Relaxed structures from a DFT study of Cr on Cu's site at the extrinsic stacking fault on (111) in Cu (Fm-3m)

They can include metastable forms and reference structures, such as a clean host or a free molecule. Learned potentials proposed many of the starting structures, and made any amorphous part.

A guest at one site (CrCu155, net moment 3.9 μB), relaxed in r2SCAN:
156
Lattice="7.5852 -4.3793 0 0 8.7586 0 0 0 26.8477" pbc="T T T"
Cu 5.057 -2.92 2.059
Cu 7.554 -2.92 2.059
Cu 3.808 -0.757 2.059
Cu 6.321 -0.73 2.059
Cr 2.528 1.46 2.059
Cu 5.088 1.46 2.059
Cu 6.321 3.649 2.059
Cu 1.249 3.677 2.059
Cu 3.808 3.677 2.059
Cu 0 5.839 2.059
Cu 2.528 5.839 2.059
Cu 1.249 8.002 2.059
Cu 5.066 -1.463 4.131
Cu 2.528 -1.449 4.124
Cu 6.329 0.724 4.131
Cu 0.009 2.914 4.124
Cu 5.048 2.914 4.124
Cu 7.576 2.916 4.131
Cu 1.265 5.119 4.131
Cu 3.791 5.119 4.131
Cu 6.313 5.103 4.131
Cu 1.247 0.72 4.159
Cu 3.81 0.72 4.159
Cu 2.528 2.94 4.159
Cu 3.793 -2.185 6.193
Cu 6.325 -2.192 6.193
Cu 2.528 0 6.205
Cu 5.066 -0.006 6.206
Cu 1.264 2.19 6.205
Cu 3.793 2.19 6.205
Cu 6.317 2.187 6.193
Cu 0.004 4.377 6.193
Cu 2.528 4.39 6.206
Cu 5.052 4.377 6.193
Cu 7.576 4.374 6.206
Cu 1.264 6.574 6.193
Cu 5.057 -2.92 8.255
Cu 1.263 -0.73 8.26
Cu 3.794 -0.73 8.26
Cu 6.325 -0.732 8.261
Cu -0.001 1.459 8.26
Cu 2.528 1.46 8.264
Cu 5.057 1.459 8.26
Cu 6.317 3.647 8.261
Cu 1.265 3.65 8.26
Cu 3.792 3.65 8.26
Cu 0 5.839 8.255
Cu 2.528 5.844 8.261
Cu 6.321 -3.649 10.325
Cu 2.528 -1.458 10.327
Cu 5.057 -1.46 10.325
Cu 1.264 0.73 10.327
Cu 3.793 0.73 10.327
Cu 6.321 0.73 10.325
Cu 0.001 2.919 10.327
Cu 2.528 2.92 10.327
Cu 5.055 2.919 10.327
Cu 1.264 5.109 10.325
Cu 3.793 5.109 10.325
Cu 0 7.299 10.325
Cu 5.057 -2.92 12.39
Cu 1.264 -0.73 12.391
Cu 3.793 -0.73 12.391
Cu 6.321 -0.73 12.39
Cu 0 1.46 12.391
Cu 2.528 1.46 12.39
Cu 5.057 1.46 12.391
Cu 1.264 3.65 12.391
Cu 3.792 3.65 12.391
Cu 6.321 3.649 12.39
Cu 0 5.839 12.39
Cu 2.528 5.839 12.39
Cu 3.793 -2.19 14.455
Cu 6.321 -2.19 14.455
Cu 0 0 14.456
Cu 2.528 0 14.455
Cu 5.057 0 14.456
Cu 1.264 2.19 14.455
Cu 3.792 2.19 14.455
Cu 6.321 2.189 14.455
Cu 0 4.38 14.455
Cu 2.528 4.379 14.456
Cu 5.057 4.38 14.455
Cu 1.264 6.569 14.455
Cu 5.057 -2.92 16.523
Cu 1.264 -0.73 16.522
Cu 3.793 -0.73 16.522
Cu 6.321 -0.73 16.521
Cu 0 1.46 16.522
Cu 2.528 1.46 16.521
Cu 5.057 1.46 16.522
Cu 1.264 3.649 16.522
Cu 3.793 3.649 16.522
Cu 6.321 3.649 16.521
Cu 0 5.839 16.523
Cu 2.528 5.839 16.521
Cu 6.321 -3.65 18.582
Cu 2.528 -1.46 18.582
Cu 5.057 -1.46 18.582
Cu 1.264 0.73 18.581
Cu 3.792 0.73 18.581
Cu 6.321 0.73 18.582
Cu 0 2.92 18.582
Cu 2.528 2.919 18.581
Cu 5.057 2.92 18.582
Cu 1.264 5.109 18.582
Cu 3.792 5.109 18.582
Cu 0 7.299 18.582
Cu 3.793 -2.19 20.644
Cu 6.32 -2.19 20.644
Cu 0.001 0.001 20.643
Cu 2.528 -0.001 20.642
Cu 5.055 0.001 20.643
Cu 1.264 2.19 20.642
Cu 3.793 2.19 20.642
Cu 6.321 2.19 20.644
Cu 0 4.38 20.644
Cu 2.528 4.378 20.643
Cu 5.057 4.38 20.644
Cu 1.264 6.569 20.644
Cu 5.057 -2.92 22.709
Cu 1.265 -0.731 22.704
Cu 3.792 -0.731 22.704
Cu 6.317 -0.727 22.703
Cu 0 1.461 22.704
Cu 2.528 1.46 22.7
Cu 5.057 1.461 22.704
Cu 1.263 3.649 22.704
Cu 3.794 3.649 22.704
Cu 6.325 3.652 22.703
Cu 0 5.839 22.709
Cu 2.528 5.834 22.703
Cu 6.325 -3.647 24.772
Cu 5.052 -1.458 24.772
Cu 7.576 -1.454 24.759
Cu 1.264 0.73 24.76
Cu 3.793 0.73 24.76
Cu 6.317 0.733 24.772
Cu 2.528 2.92 24.76
Cu 5.066 2.925 24.759
Cu 1.264 5.104 24.772
Cu 3.793 5.104 24.772
Cu 0.004 7.301 24.772
Cu 2.528 7.288 24.759
Cu 6.313 -2.184 26.834
Cu 0.009 0.005 26.841
Cu 2.528 -0.02 26.806
Cu 5.048 0.005 26.841
Cu 7.576 0.004 26.834
Cu 1.247 2.2 26.806
Cu 3.81 2.2 26.806
Cu 6.329 2.196 26.834
Cu 2.528 4.369 26.841
Cu 5.066 4.383 26.834
Cu 1.266 6.559 26.834
Cu 3.791 6.559 26.834

A guest at one site (CrCu155, net moment 4 μB), relaxed in r2SCAN:
156
Lattice="7.5852 -4.3793 0 0 8.7586 0 0 0 26.8477" pbc="T T T"
Cu 5.057 -2.92 2.056
Cu 1.264 -0.73 2.055
Cu 3.793 -0.73 2.055
Cu 6.321 -0.73 2.055
Cu 0 1.46 2.055
Cu 2.528 1.46 2.056
Cu 5.056 1.46 2.055
Cu 1.264 3.649 2.055
Cu 3.792 3.649 2.055
Cu 6.321 3.649 2.055
Cu 0 5.839 2.056
Cu 2.528 5.839 2.055
Cu 6.322 -3.649 4.116
Cu 2.528 -1.46 4.117
Cu 5.056 -1.46 4.116
Cu 1.264 0.73 4.116
Cu 3.793 0.73 4.116
Cu 6.32 0.731 4.116
Cu 0 2.919 4.117
Cu 2.528 2.92 4.116
Cu 5.057 2.919 4.117
Cu 1.264 5.108 4.116
Cu 3.793 5.108 4.116
Cu 0.001 7.299 4.116
Cu 6.319 -2.188 6.178
Cu 0.001 0 6.178
Cu 2.528 0 6.178
Cu 5.056 0 6.178
Cu 7.582 0.001 6.178
Cu 1.264 2.19 6.178
Cu 3.793 2.19 6.178
Cu 6.323 2.192 6.178
Cu 2.528 4.379 6.178
Cu 5.06 4.38 6.178
Cu 1.265 6.566 6.178
Cu 3.792 6.566 6.178
Cu 5.057 -2.92 8.241
Cu 7.58 -2.917 8.234
Cu 3.793 -0.736 8.234
Cu 6.32 -0.729 8.245
Cu 2.528 1.46 8.238
Cu 5.062 1.462 8.234
Cu 6.322 3.65 8.245
Cu 1.259 3.653 8.234
Cu 3.797 3.653 8.234
Cu 0 5.839 8.241
Cu 2.528 5.838 8.245
Cu 1.263 8.023 8.234
Cu 5.065 -1.464 10.311
Cu 2.528 -1.45 10.316
Cu 1.245 0.719 10.285
Cu 3.812 0.719 10.285
Cu 6.329 0.725 10.311
Cu 0.009 2.915 10.316
Cu 2.528 2.941 10.285
Cu 5.048 2.915 10.316
Cu 7.577 2.915 10.311
Cu 1.265 5.118 10.311
Cu 3.792 5.118 10.311
Cu 6.313 5.104 10.311
Cu 5.057 -2.92 12.387
Cu 7.553 -2.92 12.387
Cu 3.809 -0.758 12.387
Cu 6.321 -0.73 12.387
Cr 2.528 1.46 12.387
Cu 5.089 1.46 12.387
Cu 6.321 3.649 12.387
Cu 1.248 3.677 12.387
Cu 3.809 3.677 12.387
Cu 0 5.839 12.387
Cu 2.528 5.839 12.387
Cu 1.248 8.001 12.387
Cu 6.313 -2.185 14.462
Cu 0.009 0.005 14.457
Cu 2.528 -0.022 14.488
Cu 5.048 0.005 14.457
Cu 7.577 0.004 14.462
Cu 1.245 2.201 14.488
Cu 3.812 2.201 14.488
Cu 6.329 2.194 14.462
Cu 2.528 4.369 14.457
Cu 5.065 4.384 14.462
Cu 1.265 6.56 14.462
Cu 3.792 6.56 14.462
Cu 5.057 -2.92 16.532
Cu 7.58 -2.922 16.539
Cu 3.797 -0.734 16.539
Cu 6.322 -0.73 16.529
Cu 2.528 1.46 16.535
Cu 5.062 1.457 16.539
Cu 6.32 3.649 16.529
Cu 1.263 3.655 16.539
Cu 3.793 3.655 16.539
Cu 0 5.839 16.532
Cu 2.528 5.84 16.529
Cu 1.259 8.025 16.539
Cu 2.528 -1.459 18.595
Cu 5.06 -1.461 18.595
Cu 1.264 0.73 18.595
Cu 3.793 0.73 18.595
Cu 6.323 0.728 18.595
Cu 0.001 2.919 18.595
Cu 2.528 2.92 18.595
Cu 5.056 2.919 18.595
Cu 7.582 2.919 18.595
Cu 1.265 5.112 18.595
Cu 3.792 5.112 18.595
Cu 6.319 5.107 18.595
Cu 3.793 -2.189 20.657
Cu 6.322 -2.191 20.657
Cu 0 0 20.656
Cu 2.528 0 20.657
Cu 5.057 0 20.656
Cu 1.264 2.19 20.657
Cu 3.793 2.19 20.657
Cu 6.32 2.189 20.657
Cu 0.001 4.379 20.657
Cu 2.528 4.379 20.656
Cu 5.056 4.379 20.657
Cu 1.264 6.57 20.657
Cu 5.057 -2.92 22.717
Cu 1.264 -0.73 22.718
Cu 3.792 -0.73 22.718
Cu 6.321 -0.73 22.718
Cu 0 1.46 22.718
Cu 2.528 1.46 22.717
Cu 5.056 1.46 22.718
Cu 1.264 3.649 22.718
Cu 3.793 3.649 22.718
Cu 6.321 3.649 22.718
Cu 0 5.839 22.717
Cu 2.528 5.839 22.718
Cu 6.321 -3.649 24.779
Cu 2.528 -1.46 24.78
Cu 5.057 -1.46 24.779
Cu 1.264 0.73 24.78
Cu 3.792 0.73 24.78
Cu 6.321 0.73 24.779
Cu 0 2.919 24.78
Cu 2.528 2.919 24.78
Cu 5.057 2.919 24.78
Cu 1.264 5.109 24.779
Cu 3.793 5.109 24.779
Cu 0 7.299 24.779
Cu 3.793 -2.19 26.841
Cu 6.321 -2.19 26.841
Cu 0 0 26.841
Cu 2.528 0 26.841
Cu 5.057 0 26.841
Cu 1.264 2.19 26.841
Cu 3.792 2.19 26.841
Cu 6.321 2.189 26.841
Cu 0 4.379 26.841
Cu 2.528 4.379 26.841
Cu 5.057 4.379 26.841
Cu 1.264 6.569 26.841

A guest at one site (CrCu155, net moment 3.9 μB), relaxed in r2SCAN:
156
Lattice="7.5852 -4.3793 0 0 8.7586 0 0 0 26.8477" pbc="T T T"
Cu 5.056 -2.92 2.053
Cu 7.584 -2.919 2.051
Cu 3.791 -0.729 2.052
Cu 6.321 -0.729 2.053
Cu 2.529 1.46 2.051
Cu 5.057 1.46 2.053
Cu 1.264 3.648 2.052
Cu 3.793 3.65 2.053
Cu 6.322 3.65 2.052
Cu 0 5.838 2.053
Cu 2.529 5.838 2.053
Cu 1.264 8.028 2.051
Cu 6.32 -3.648 4.113
Cu 5.053 -1.457 4.113
Cu 7.584 -1.46 4.113
Cu 1.264 0.73 4.107
Cu 3.793 0.731 4.113
Cu 6.321 0.73 4.119
Cu 2.53 2.92 4.113
Cu 5.061 2.922 4.113
Cu 1.264 5.104 4.113
Cu 3.793 5.109 4.119
Cu 0.001 7.298 4.113
Cu 2.528 7.298 4.113
Cu 3.788 -2.187 6.182
Cu 6.312 -2.184 6.167
Cu 0 0 6.167
Cu 2.529 0 6.167
Cu 5.052 0.003 6.182
Cu 1.264 2.19 6.167
Cu 3.802 2.195 6.167
Cu 6.326 2.192 6.182
Cu 0 4.374 6.182
Cu 2.529 4.374 6.182
Cu 5.062 4.382 6.182
Cu 1.264 6.558 6.167
Cu 5.048 -2.911 8.241
Cu 7.568 -2.909 8.212
Cu 6.309 -0.726 8.241
Cu 2.546 1.47 8.212
Cu 5.066 1.468 8.241
Cu 3.804 3.653 8.241
Cu 0.003 5.827 8.241
Cu 2.526 5.827 8.241
Cu 1.264 8.008 8.212
Cu 3.779 -0.722 8.252
Cu 1.264 3.634 8.252
Cu 6.334 3.657 8.252
Cu 5.047 -1.454 10.319
Cu 7.558 -1.436 10.319
Cr 1.264 0.73 10.319
Cu 3.826 0.741 10.319
Cu 6.321 0.73 10.319
Cu 2.555 2.943 10.319
Cu 5.066 2.925 10.319
Cu 7.578 2.885 10.319
Cu 1.264 5.098 10.319
Cu 3.793 5.109 10.319
Cu 6.287 5.121 10.319
Cu 2.535 7.264 10.319
Cu 5.047 -2.911 12.395
Cu 7.567 -2.909 12.424
Cu 3.779 -0.722 12.385
Cu 6.309 -0.726 12.395
Cu 2.546 1.47 12.424
Cu 5.066 1.468 12.395
Cu 1.264 3.634 12.385
Cu 3.805 3.653 12.395
Cu 6.334 3.657 12.385
Cu 0.003 5.827 12.395
Cu 2.526 5.827 12.395
Cu 1.264 8.008 12.424
Cu 3.788 -2.187 14.46
Cu 6.312 -2.184 14.474
Cu 0 0 14.473
Cu 2.529 0 14.473
Cu 5.052 0.003 14.46
Cu 1.264 2.19 14.473
Cu 3.802 2.195 14.474
Cu 6.326 2.192 14.46
Cu 0 4.374 14.46
Cu 2.529 4.374 14.46
Cu 5.061 4.382 14.46
Cu 1.264 6.558 14.474
Cu 7.584 -2.919 16.534
Cu 3.794 -0.731 16.532
Cu 6.32 -0.727 16.532
Cu 2.529 1.46 16.534
Cu 5.059 1.459 16.532
Cu 7.583 1.458 16.532
Cu 6.32 3.649 16.532
Cu 1.264 3.651 16.532
Cu 3.793 3.652 16.532
Cu 2.53 5.837 16.532
Cu 5.054 5.839 16.532
Cu 1.264 8.028 16.534
Cu 6.32 -3.65 18.593
Cu 2.529 -1.46 18.593
Cu 5.057 -1.46 18.592
Cu 1.264 0.73 18.593
Cu 3.793 0.73 18.593
Cu 6.321 0.73 18.595
Cu 0 2.92 18.593
Cu 2.529 2.92 18.593
Cu 5.056 2.919 18.592
Cu 1.264 5.11 18.592
Cu 3.793 5.109 18.595
Cu 0 7.298 18.593
Cu 3.793 -2.189 20.655
Cu 6.321 -2.19 20.655
Cu 0 0 20.654
Cu 2.528 0 20.654
Cu 5.057 0 20.655
Cu 1.264 2.19 20.654
Cu 3.792 2.19 20.655
Cu 6.321 2.19 20.655
Cu 0 4.379 20.655
Cu 2.528 4.379 20.655
Cu 5.057 4.379 20.655
Cu 1.264 6.569 20.655
Cu 5.057 -2.92 22.715
Cu 1.264 -0.73 22.715
Cu 3.792 -0.73 22.715
Cu 6.321 -0.73 22.715
Cu 0 1.46 22.715
Cu 2.528 1.46 22.715
Cu 5.057 1.459 22.715
Cu 1.264 3.649 22.715
Cu 3.792 3.65 22.715
Cu 6.321 3.65 22.715
Cu 0 5.839 22.715
Cu 2.529 5.839 22.715
Cu 6.321 -3.649 24.777
Cu 2.528 -1.46 24.777
Cu 5.056 -1.46 24.776
Cu 1.264 0.73 24.777
Cu 3.793 0.73 24.777
Cu 6.321 0.73 24.778
Cu 0 2.919 24.777
Cu 2.528 2.919 24.777
Cu 5.057 2.92 24.776
Cu 1.264 5.109 24.776
Cu 3.793 5.109 24.778
Cu 0 7.299 24.777
Cu 3.793 -2.189 26.839
Cu 6.32 -2.189 26.838
Cu 0 0 26.837
Cu 2.528 0 26.837
Cu 5.057 0 26.839
Cu 1.264 2.19 26.837
Cu 3.793 2.19 26.838
Cu 6.321 2.19 26.839
Cu 0 4.379 26.839
Cu 2.528 4.379 26.839
Cu 5.057 4.379 26.839
Cu 1.264 6.568 26.838

A guest at one site (CrCu155, net moment 3.9 μB), relaxed in r2SCAN:
156
Lattice="7.5852 -4.3793 0 0 8.7586 0 0 0 26.8477" pbc="T T T"
Cu 1.265 -0.731 2.049
Cu 3.792 -0.731 2.049
Cu 6.317 -0.727 2.049
Cu 0 1.461 2.049
Cu 2.528 1.46 2.045
Cu 5.057 1.461 2.049
Cu 1.263 3.649 2.049
Cu 3.794 3.649 2.049
Cu 6.325 3.652 2.049
Cu 2.528 5.834 2.049
Cu 5.057 -2.92 2.055
Cu 0 5.839 2.055
Cu 6.325 -3.647 4.117
Cu 5.052 -1.458 4.117
Cu 7.576 -1.454 4.104
Cu 1.264 0.73 4.105
Cu 3.793 0.73 4.105
Cu 6.317 0.733 4.117
Cu 2.528 2.92 4.105
Cu 5.066 2.925 4.104
Cu 1.264 5.104 4.117
Cu 3.793 5.104 4.117
Cu 0.004 7.301 4.117
Cu 2.528 7.288 4.104
Cu 6.313 -2.183 6.179
Cu 0.009 0.005 6.186
Cu 2.528 -0.021 6.151
Cu 5.048 0.005 6.186
Cu 7.576 0.004 6.179
Cu 1.246 2.2 6.151
Cu 3.81 2.2 6.151
Cu 6.329 2.196 6.179
Cu 2.528 4.369 6.186
Cu 5.066 4.383 6.179
Cu 1.266 6.559 6.179
Cu 3.791 6.559 6.179
Cu 5.057 -2.92 8.25
Cu 7.553 -2.919 8.25
Cu 3.808 -0.758 8.25
Cu 5.089 1.461 8.25
Cu 1.247 3.677 8.25
Cu 3.809 3.677 8.25
Cu 0 5.839 8.25
Cu 1.249 8.001 8.25
Cu 6.32 -0.729 8.251
Cr 2.528 1.46 8.252
Cu 6.322 3.65 8.251
Cu 2.528 5.838 8.251
Cu 2.528 -1.45 10.322
Cu 5.064 -1.464 10.327
Cu 6.328 0.726 10.327
Cu 0.008 2.915 10.322
Cu 5.049 2.915 10.322
Cu 7.578 2.915 10.327
Cu 1.264 5.118 10.327
Cu 3.793 5.118 10.327
Cu 6.314 5.105 10.327
Cu 1.245 0.719 10.353
Cu 3.811 0.719 10.353
Cu 2.528 2.941 10.353
Cu 5.057 -2.92 12.395
Cu 7.579 -2.917 12.403
Cu 3.794 -0.736 12.403
Cu 6.32 -0.729 12.392
Cu 2.528 1.46 12.398
Cu 5.062 1.462 12.403
Cu 6.322 3.65 12.392
Cu 1.26 3.653 12.403
Cu 3.797 3.653 12.403
Cu 0 5.839 12.395
Cu 2.528 5.838 12.392
Cu 1.263 8.023 12.403
Cu 6.319 -2.188 14.464
Cu 0.001 0 14.463
Cu 2.528 0 14.463
Cu 5.056 0 14.463
Cu 7.582 0.001 14.464
Cu 1.264 2.19 14.463
Cu 3.793 2.19 14.463
Cu 6.323 2.192 14.464
Cu 2.528 4.378 14.463
Cu 5.06 4.38 14.464
Cu 1.265 6.566 14.464
Cu 3.792 6.566 14.464
Cu 5.057 -2.92 16.532
Cu 1.264 -0.73 16.529
Cu 3.792 -0.73 16.529
Cu 6.321 -0.73 16.53
Cu 0 1.46 16.529
Cu 2.528 1.46 16.529
Cu 5.057 1.46 16.529
Cu 1.264 3.65 16.529
Cu 3.793 3.65 16.529
Cu 6.321 3.65 16.53
Cu 0 5.839 16.532
Cu 2.528 5.839 16.53
Cu 6.321 -3.649 18.59
Cu 2.528 -1.46 18.59
Cu 5.057 -1.459 18.59
Cu 1.264 0.73 18.589
Cu 3.793 0.73 18.589
Cu 6.321 0.73 18.59
Cu 0 2.92 18.59
Cu 2.528 2.92 18.589
Cu 5.057 2.92 18.59
Cu 1.264 5.109 18.59
Cu 3.792 5.109 18.59
Cu 0 7.299 18.59
Cu 3.793 -2.19 20.652
Cu 6.321 -2.19 20.652
Cu 0 0 20.652
Cu 2.528 0 20.651
Cu 5.056 0 20.652
Cu 1.264 2.19 20.651
Cu 3.792 2.19 20.651
Cu 6.321 2.189 20.652
Cu 0 4.379 20.652
Cu 2.528 4.379 20.652
Cu 5.057 4.379 20.652
Cu 1.264 6.569 20.652
Cu 5.057 -2.92 22.714
Cu 1.264 -0.73 22.713
Cu 3.792 -0.73 22.713
Cu 6.321 -0.73 22.712
Cu 0 1.46 22.713
Cu 2.528 1.46 22.712
Cu 5.057 1.46 22.713
Cu 1.264 3.649 22.713
Cu 3.793 3.649 22.713
Cu 6.321 3.65 22.712
Cu 0 5.839 22.714
Cu 2.528 5.839 22.712
Cu 6.321 -3.65 24.775
Cu 2.528 -1.46 24.774
Cu 5.057 -1.46 24.775
Cu 1.265 0.73 24.773
Cu 3.792 0.73 24.773
Cu 6.321 0.73 24.775
Cu 0 2.92 24.774
Cu 2.528 2.919 24.773
Cu 5.057 2.92 24.774
Cu 1.264 5.109 24.775
Cu 3.792 5.109 24.775
Cu 0 7.299 24.775
Cu 3.793 -2.19 26.837
Cu 6.32 -2.19 26.837
Cu 0.001 0.001 26.835
Cu 2.528 -0.001 26.834
Cu 5.055 0.001 26.835
Cu 1.264 2.19 26.834
Cu 3.793 2.19 26.834
Cu 6.321 2.19 26.837
Cu 0 4.38 26.837
Cu 2.528 4.378 26.835
Cu 5.057 4.38 26.837
Cu 1.264 6.568 26.837

A guest at one site (CrCu155, net moment 3.9 μB), relaxed in r2SCAN:
156
Lattice="7.5852 -4.3793 0 0 8.7586 0 0 0 26.8477" pbc="T T T"
Cu 5.066 -2.925 2.06
Cu 1.282 -0.74 2.095
Cu 3.8 -0.736 2.067
Cu 6.322 -0.72 2.067
Cu 0 1.48 2.095
Cu 2.519 1.455 2.06
Cu 5.048 1.456 2.067
Cu 3.785 3.643 2.067
Cu 6.303 3.639 2.095
Cu 1.263 3.659 2.067
Cu 0 5.849 2.06
Cu 2.537 5.835 2.067
Cu 6.321 -3.649 4.141
Cu 2.538 -1.465 4.142
Cu 5.061 -1.462 4.129
Cu 1.264 0.73 4.141
Cu 3.789 0.727 4.129
Cu 6.32 0.735 4.129
Cu 0 2.931 4.142
Cu 2.524 2.918 4.129
Cu 5.047 2.914 4.142
Cu 1.265 5.114 4.129
Cu 3.796 5.106 4.129
Cu 0 7.299 4.141
Cu 3.797 -2.192 6.198
Cu 6.322 -2.189 6.197
Cu 0 0 6.201
Cu 2.529 -0.001 6.197
Cu 5.057 0 6.192
Cu 1.263 2.191 6.197
Cu 3.788 2.187 6.198
Cu 6.32 2.19 6.197
Cu 0 4.384 6.198
Cu 2.528 4.379 6.192
Cu 5.056 4.378 6.197
Cu 1.265 6.569 6.197
Cu 5.058 -2.92 8.258
Cu 1.265 -0.73 8.258
Cu 3.793 -0.73 8.256
Cu 6.321 -0.729 8.256
Cu 0 1.46 8.258
Cu 2.527 1.459 8.258
Cu 5.057 1.459 8.256
Cu 1.264 3.65 8.256
Cu 3.792 3.649 8.256
Cu 6.32 3.649 8.258
Cu 0 5.841 8.258
Cu 2.529 5.839 8.256
Cu 6.321 -3.65 10.324
Cu 2.529 -1.46 10.323
Cu 5.057 -1.46 10.323
Cu 1.264 0.73 10.324
Cu 3.792 0.73 10.323
Cu 6.321 0.73 10.323
Cu 0 2.92 10.323
Cu 2.529 2.919 10.323
Cu 5.056 2.919 10.323
Cu 1.264 5.109 10.323
Cu 3.793 5.109 10.323
Cu 0 7.299 10.324
Cu 5.057 -2.92 12.388
Cu 1.264 -0.73 12.388
Cu 3.793 -0.729 12.388
Cu 6.321 -0.73 12.388
Cu 0 1.46 12.388
Cu 2.528 1.46 12.388
Cu 5.057 1.459 12.388
Cu 1.265 3.649 12.388
Cu 3.793 3.65 12.388
Cu 6.321 3.649 12.388
Cu 0 5.839 12.388
Cu 2.528 5.839 12.388
Cu 3.792 -2.19 14.452
Cu 6.321 -2.19 14.453
Cu 0 0 14.452
Cu 2.528 0 14.453
Cu 5.057 0 14.453
Cu 1.264 2.19 14.453
Cu 3.793 2.19 14.452
Cu 6.321 2.19 14.453
Cu 0 4.379 14.452
Cu 2.528 4.379 14.453
Cu 5.057 4.379 14.453
Cu 1.264 6.569 14.453
Cu 5.056 -2.919 16.519
Cu 1.264 -0.73 16.518
Cu 3.792 -0.73 16.519
Cu 6.321 -0.73 16.519
Cu 0 1.459 16.518
Cu 2.529 1.46 16.519
Cu 5.057 1.46 16.519
Cu 1.264 3.649 16.519
Cu 3.793 3.649 16.519
Cu 6.321 3.65 16.518
Cu 0 5.839 16.519
Cu 2.529 5.839 16.519
Cu 6.32 -3.649 18.578
Cu 2.527 -1.459 18.578
Cu 5.057 -1.459 18.58
Cu 1.265 0.73 18.578
Cu 3.793 0.73 18.58
Cu 6.321 0.729 18.58
Cu 0 2.918 18.578
Cu 2.529 2.92 18.58
Cu 5.058 2.92 18.578
Cu 1.264 5.109 18.58
Cu 3.792 5.109 18.58
Cu 0 7.298 18.578
Cu 3.788 -2.187 20.639
Cu 6.32 -2.19 20.64
Cu 0 0 20.636
Cu 2.529 0.001 20.64
Cu 5.057 0 20.645
Cu 1.265 2.189 20.64
Cu 3.797 2.192 20.639
Cu 6.322 2.189 20.64
Cu 0 4.374 20.639
Cu 2.528 4.379 20.645
Cu 5.056 4.38 20.64
Cu 1.263 6.568 20.64
Cu 5.047 -2.914 22.695
Cu 1.264 -0.73 22.696
Cu 3.789 -0.727 22.708
Cu 6.32 -0.735 22.708
Cu 0 1.46 22.696
Cu 2.538 1.465 22.695
Cu 5.061 1.462 22.708
Cu 1.265 3.645 22.708
Cu 6.321 3.649 22.696
Cu 3.796 3.652 22.708
Cu 0 5.828 22.695
Cu 2.524 5.841 22.708
Cu 6.303 -3.639 24.742
Cu 1.282 0.74 24.742
Cu 0 7.278 24.742
Cu 2.519 -1.455 24.777
Cu 5.048 -1.456 24.77
Cu 3.8 0.736 24.77
Cu 6.322 0.72 24.77
Cu 0 2.909 24.777
Cu 2.537 2.923 24.77
Cu 5.066 2.925 24.777
Cu 1.263 5.1 24.77
Cu 3.785 5.115 24.77
Cu 3.793 -2.19 26.842
Cu 6.305 -2.162 26.842
Cr 0 0 26.842
Cu 2.56 0 26.842
Cu 5.057 0 26.842
Cu 1.28 2.217 26.842
Cu 3.793 2.19 26.842
Cu 6.305 2.162 26.842
Cu 0 4.379 26.842
Cu 2.528 4.379 26.842
Cu 5.025 4.379 26.842
Cu 1.28 6.542 26.842
